Relaxed structures from a DFT study of these cases:
- the reaction Cu* + 2 HCOOH(g) → Cu vacancy holding 2 H + Cu(HCOO)2(g) at a top Cu atom (originally bonded to 3 O) on bare CuO(111)
- the etch reaction CuO(s) + 2 HCOOH(g) → Cu(HCOO)2(g) + H2O(g) of bulk CuO (P21/c)
- a top Cu atom (originally bonded to 3 O) carrying 1 HCOO (the surface has 1 H on its O atoms) on bare CuO(111)

They can include metastable forms and reference structures, such as a clean host or a free molecule. Learned potentials proposed many of the starting structures, and made any amorphous part.

A slab (C2Cu64H4O68), relaxed in r2SCAN+rVV10 with the first 32 atoms held:
138
Lattice="11.4928 0 0 -4.6043 12.0532 0 0 0 27.5" pbc="T T F"
O -0.957 4.084 6
O 1.908 4.104 6.036
O 4.789 4.084 6
O 7.654 4.104 6.036
O -3.258 10.11 6.002
O -0.391 10.13 6.024
O 2.489 10.11 6.002
O 5.355 10.13 6.024
Cu 0.477 5.282 6.406
Cu 3.379 5.284 6.414
Cu 6.224 5.282 6.406
Cu 9.125 5.284 6.414
Cu -1.823 11.306 6.404
Cu 1.077 11.31 6.412
Cu 3.924 11.306 6.404
Cu 6.823 11.31 6.412
Cu 1.653 2.388 6.542
Cu 4.533 2.367 6.522
Cu 7.399 2.388 6.542
Cu 10.28 2.367 6.522
Cu -0.644 8.418 6.542
Cu 2.236 8.392 6.523
Cu 5.103 8.418 6.542
Cu 7.982 8.392 6.523
O 1.373 0.529 6.86
O 4.236 0.52 6.859
O 7.12 0.529 6.86
O 9.982 0.52 6.859
O 1.934 6.548 6.859
O 7.68 6.548 6.859
O -0.93 6.558 6.861
O 4.816 6.558 6.861
O 4.578 2.572 8.442
O 10.315 2.59 8.442
O 2.293 8.613 8.438
O 8.037 8.602 8.442
O 1.672 2.555 8.464
O 7.429 2.564 8.467
O -0.603 8.58 8.469
O 5.136 8.589 8.464
Cu 1.388 0.701 8.818
Cu 4.263 0.727 8.816
Cu 7.136 0.714 8.826
Cu 10.005 0.752 8.814
Cu 4.862 6.743 8.821
Cu -0.885 6.75 8.846
Cu 1.981 6.782 8.814
Cu 7.74 6.778 8.829
Cu 0.264 3.79 8.888
Cu 3.114 3.761 8.856
Cu 6.014 3.785 8.888
Cu 8.861 3.778 8.875
Cu -2.019 9.792 8.91
Cu 0.83 9.781 8.892
Cu 3.725 9.814 8.898
Cu 6.571 9.785 8.873
O 4.553 4.943 9.342
O 1.703 4.972 9.334
O -1.19 4.958 9.376
O 7.446 4.978 9.367
O -3.481 10.944 9.375
O -0.59 10.963 9.393
O 2.264 10.965 9.375
O 5.161 10.995 9.358
O 1.408 1.025 10.723
O 4.27 0.993 10.741
O 7.16 1.04 10.743
O 4.95 7.046 10.743
O 10.005 1.012 10.754
O 2.032 7.039 10.75
O 7.819 7.045 10.789
O -0.804 7.078 10.79
Cu -0.05 2.188 11.203
Cu 2.85 2.196 11.215
Cu 5.698 2.186 11.21
Cu 8.595 2.217 11.238
Cu 3.481 8.207 11.226
Cu 1.738 5.217 11.263
Cu 4.609 5.244 11.254
Cu 7.487 5.232 11.3
Cu -1.139 5.267 11.293
Cu -2.248 8.239 11.316
Cu 6.391 8.235 11.257
Cu 0.643 8.251 11.33
Cu -0.568 11.23 11.325
Cu -3.442 11.274 11.28
Cu 2.31 11.287 11.295
Cu 5.183 11.251 11.298
O 1.389 3.381 11.649
O 4.281 3.402 11.638
O 7.132 3.401 11.681
O 10.034 3.422 11.655
O 2.11 9.443 11.726
O 4.925 9.406 11.667
O 7.808 9.423 11.809
O -0.814 9.402 11.901
O 1.796 5.408 13.209
O 4.633 5.422 13.213
O 2.307 11.533 13.223
O -3.411 11.591 13.176
O -0.54 11.63 13.196
O -1.106 5.429 13.277
O 7.522 5.464 13.27
O 5.203 11.479 13.254
Cu 1.462 3.596 13.573
Cu 4.345 3.582 13.567
Cu 7.226 3.612 13.6
Cu 10.099 3.563 13.584
Cu 3.238 6.696 13.639
Cu 4.891 9.636 13.581
Cu 1.953 9.657 13.643
Cu -0.233 0.725 13.708
Cu 5.52 0.748 13.736
Cu 8.359 0.698 13.697
Cu 2.623 0.783 13.697
Cu 0.359 6.65 13.669
Cu 6.036 6.652 13.687
Cu -3.726 9.764 13.692
Cu -2.496 6.625 13.808
Cu -0.912 9.849 13.819
O 1.793 7.812 13.945
O 6.971 1.918 14.141
O 9.824 1.868 14.114
O 4.672 7.893 14.086
O 1.188 1.921 14.179
O 4.099 1.922 14.187
O -1.072 7.902 14.292
O 7.522 7.854 14.264
H 7.434 8.011 15.216
H -0.759 8.018 15.262
O 1.01 10.02 15.296
O -1.657 10.611 15.55
O -3.866 10.19 15.568
C -2.781 10.598 16.085
C 0.944 9.235 16.31
O 0.077 8.379 16.518
H 1.729 9.378 17.073
H -2.858 10.984 17.112

A slab (C2Cu64H4O68), relaxed in r2SCAN+rVV10 with the first 32 atoms held:
138
Lattice="11.4928 0 0 -4.6043 12.0532 0 0 0 27.5" pbc="T T F"
O -0.957 4.084 6
O 1.908 4.104 6.036
O 4.789 4.084 6
O 7.654 4.104 6.036
O -3.258 10.11 6.002
O -0.391 10.13 6.024
O 2.489 10.11 6.002
O 5.355 10.13 6.024
Cu 0.477 5.282 6.406
Cu 3.379 5.284 6.414
Cu 6.224 5.282 6.406
Cu 9.125 5.284 6.414
Cu -1.823 11.306 6.404
Cu 1.077 11.31 6.412
Cu 3.924 11.306 6.404
Cu 6.823 11.31 6.412
Cu 1.653 2.388 6.542
Cu 4.533 2.367 6.522
Cu 7.399 2.388 6.542
Cu 10.28 2.367 6.522
Cu -0.644 8.418 6.542
Cu 2.236 8.392 6.523
Cu 5.103 8.418 6.542
Cu 7.982 8.392 6.523
O 1.373 0.529 6.86
O 4.236 0.52 6.859
O 7.12 0.529 6.86
O 9.982 0.52 6.859
O 1.934 6.548 6.859
O 7.68 6.548 6.859
O -0.93 6.558 6.861
O 4.816 6.558 6.861
O 4.578 2.58 8.437
O 10.319 2.589 8.442
O 2.292 8.612 8.438
O 8.037 8.604 8.44
O 1.674 2.559 8.465
O 7.43 2.562 8.466
O -0.605 8.582 8.468
O 5.136 8.581 8.467
Cu 1.394 0.707 8.821
Cu 4.269 0.738 8.805
Cu 7.142 0.712 8.827
Cu 10.012 0.749 8.814
Cu 4.855 6.735 8.834
Cu -0.888 6.751 8.846
Cu 1.979 6.784 8.816
Cu 7.737 6.777 8.822
Cu 0.264 3.792 8.892
Cu 3.114 3.764 8.861
Cu 6.014 3.784 8.892
Cu 8.864 3.775 8.874
Cu -2.021 9.798 8.903
Cu 0.83 9.783 8.886
Cu 3.726 9.808 8.901
Cu 6.57 9.784 8.874
O 1.703 4.975 9.338
O 4.552 4.934 9.364
O -1.19 4.958 9.38
O 7.447 4.973 9.359
O -3.482 10.951 9.366
O -0.589 10.976 9.372
O 2.266 10.961 9.376
O 5.16 10.993 9.359
O 1.433 1.027 10.733
O 4.288 1.014 10.727
O 7.172 1.041 10.743
O 10.027 1.008 10.755
O 2.025 7.044 10.754
O 4.932 7.037 10.758
O 7.807 7.038 10.77
O -0.812 7.081 10.788
Cu -0.03 2.187 11.206
Cu 2.876 2.217 11.206
Cu 5.712 2.201 11.208
Cu 8.616 2.212 11.24
Cu 3.467 8.21 11.245
Cu 1.757 5.218 11.267
Cu 4.628 5.223 11.288
Cu 7.493 5.225 11.29
Cu -1.136 5.271 11.3
Cu -2.266 8.239 11.293
Cu 6.379 8.228 11.253
Cu 0.635 8.257 11.321
Cu 5.191 11.25 11.299
Cu -3.44 11.271 11.274
Cu -0.555 11.255 11.292
Cu 2.322 11.283 11.291
O 1.407 3.383 11.65
O 4.301 3.382 11.719
O 7.158 3.393 11.686
O 10.055 3.421 11.66
O 4.913 9.409 11.676
O -0.823 9.427 11.845
O 2.087 9.449 11.759
O 7.792 9.429 11.771
O 1.851 5.391 13.219
O -3.404 11.528 13.185
O 2.347 11.532 13.212
O -0.513 11.67 13.173
O -1.107 5.441 13.285
O 7.512 5.446 13.255
O 4.737 5.488 13.259
O 5.232 11.485 13.257
Cu 1.519 3.578 13.576
Cu 7.2 3.605 13.607
Cu 10.117 3.574 13.587
Cu 0.388 6.626 13.646
Cu 3.276 6.71 13.642
Cu 4.964 9.639 13.588
Cu -0.205 0.706 13.713
Cu 2.615 0.727 13.693
Cu 5.585 0.717 13.741
Cu 8.397 0.7 13.709
Cu 4.434 3.711 13.716
Cu 6.136 6.71 13.684
Cu 1.965 9.65 13.686
Cu 7.787 9.654 13.685
Cu -0.941 9.858 13.726
Cu -2.51 6.68 13.762
O 1.806 7.796 13.913
O 9.862 1.873 14.116
O 7.546 7.822 14.116
O 4.747 7.888 14.054
O 1.234 1.891 14.182
O 6.996 1.903 14.179
O -1.004 7.934 14.222
O 4.133 1.949 14.398
H -0.624 8.065 15.154
H 4.116 1.94 15.364
O 1.678 10.082 15.517
O -1.442 10.55 15.49
O -3.661 10.133 15.559
C -2.569 10.499 16.052
O 0.318 8.471 16.378
C 1.15 9.378 16.45
H -2.597 10.828 17.102
H 1.506 9.672 17.456

A slab (C2Cu64H4O68), relaxed in r2SCAN+rVV10 with the first 32 atoms held:
138
Lattice="11.4928 0 0 -4.6043 12.0532 0 0 0 27.5" pbc="T T F"
O -0.957 4.084 6
O 1.908 4.104 6.036
O 4.789 4.084 6
O 7.654 4.104 6.036
O -3.258 10.11 6.002
O -0.391 10.13 6.024
O 2.489 10.11 6.002
O 5.355 10.13 6.024
Cu 0.477 5.282 6.406
Cu 3.379 5.284 6.414
Cu 6.224 5.282 6.406
Cu 9.125 5.284 6.414
Cu -1.823 11.306 6.404
Cu 1.077 11.31 6.412
Cu 3.924 11.306 6.404
Cu 6.823 11.31 6.412
Cu 1.653 2.388 6.542
Cu 4.533 2.367 6.522
Cu 7.399 2.388 6.542
Cu 10.28 2.367 6.522
Cu -0.644 8.418 6.542
Cu 2.236 8.392 6.523
Cu 5.103 8.418 6.542
Cu 7.982 8.392 6.523
O 1.373 0.529 6.86
O 4.236 0.52 6.859
O 7.12 0.529 6.86
O 9.982 0.52 6.859
O 1.934 6.548 6.859
O 7.68 6.548 6.859
O -0.93 6.558 6.861
O 4.816 6.558 6.861
O 4.58 2.583 8.439
O 10.322 2.579 8.444
O 2.29 8.612 8.438
O 8.033 8.607 8.439
O 1.681 2.558 8.465
O 7.429 2.557 8.468
O -0.608 8.58 8.468
O 5.133 8.586 8.466
Cu 1.397 0.704 8.82
Cu 4.269 0.739 8.806
Cu 7.141 0.705 8.83
Cu 10.011 0.739 8.816
Cu -0.888 6.747 8.844
Cu 4.858 6.747 8.833
Cu 1.982 6.785 8.815
Cu 7.734 6.78 8.82
Cu 0.267 3.787 8.886
Cu 3.119 3.769 8.858
Cu 6.017 3.787 8.888
Cu 8.865 3.769 8.87
Cu -2.024 9.798 8.903
Cu 0.826 9.782 8.887
Cu 3.72 9.806 8.907
Cu 6.569 9.782 8.883
O 1.704 4.976 9.331
O 7.452 4.974 9.349
O 4.558 4.95 9.36
O -1.188 4.951 9.372
O -3.484 10.952 9.372
O -0.592 10.975 9.367
O 2.261 10.956 9.388
O 5.155 10.982 9.375
O 1.434 1.026 10.728
O 4.29 1.006 10.728
O 7.179 1.03 10.745
O 10.03 0.995 10.754
O 2.037 7.045 10.755
O 7.799 7.045 10.764
O -0.809 7.071 10.782
O 4.934 7.066 10.765
Cu -0.031 2.181 11.195
Cu 2.876 2.204 11.215
Cu 5.719 2.188 11.206
Cu 8.618 2.203 11.236
Cu 1.749 5.214 11.254
Cu 7.504 5.223 11.278
Cu -1.133 5.262 11.292
Cu 4.627 5.259 11.277
Cu -2.267 8.234 11.288
Cu 0.637 8.25 11.321
Cu 3.467 8.228 11.256
Cu 6.386 8.239 11.288
Cu -0.551 11.241 11.29
Cu 5.196 11.234 11.308
Cu -3.434 11.278 11.285
Cu 2.318 11.281 11.312
O 1.406 3.375 11.642
O 4.308 3.417 11.652
O 7.156 3.388 11.668
O 10.056 3.411 11.656
O -0.823 9.41 11.836
O 2.08 9.449 11.774
O 4.911 9.392 11.764
O 7.806 9.444 11.773
O 1.818 5.374 13.199
O 7.578 5.415 13.23
O 2.352 11.537 13.235
O -3.398 11.562 13.198
O -0.499 11.622 13.163
O -1.094 5.435 13.276
O 4.685 5.463 13.256
O 5.27 11.536 13.258
Cu -1.361 3.577 13.585
Cu 1.478 3.565 13.564
Cu 4.392 3.601 13.58
Cu 7.249 3.594 13.587
Cu 0.383 6.622 13.646
Cu -0.19 0.728 13.709
Cu 5.557 0.749 13.723
Cu 8.393 0.719 13.715
Cu 2.66 0.761 13.684
Cu 3.242 6.653 13.651
Cu 6.151 6.65 13.691
Cu 1.995 9.646 13.707
Cu -3.676 9.669 13.693
Cu -0.938 9.836 13.721
Cu 4.962 9.752 13.682
Cu -2.492 6.68 13.757
O 1.813 7.78 13.919
O 7.552 7.827 14.039
O 4.127 1.925 14.148
O 9.884 1.876 14.123
O 1.222 1.894 14.185
O 6.999 1.916 14.176
O -0.991 7.92 14.242
O 4.702 7.946 14.311
H -0.612 8.056 15.167
H 4.675 7.942 15.278
O -1.416 10.513 15.489
O 1.854 10.021 15.566
O -3.638 10.123 15.569
C -2.537 10.484 16.057
O 0.377 8.49 16.386
C 1.245 9.36 16.482
H -2.557 10.825 17.102
H 1.573 9.654 17.498
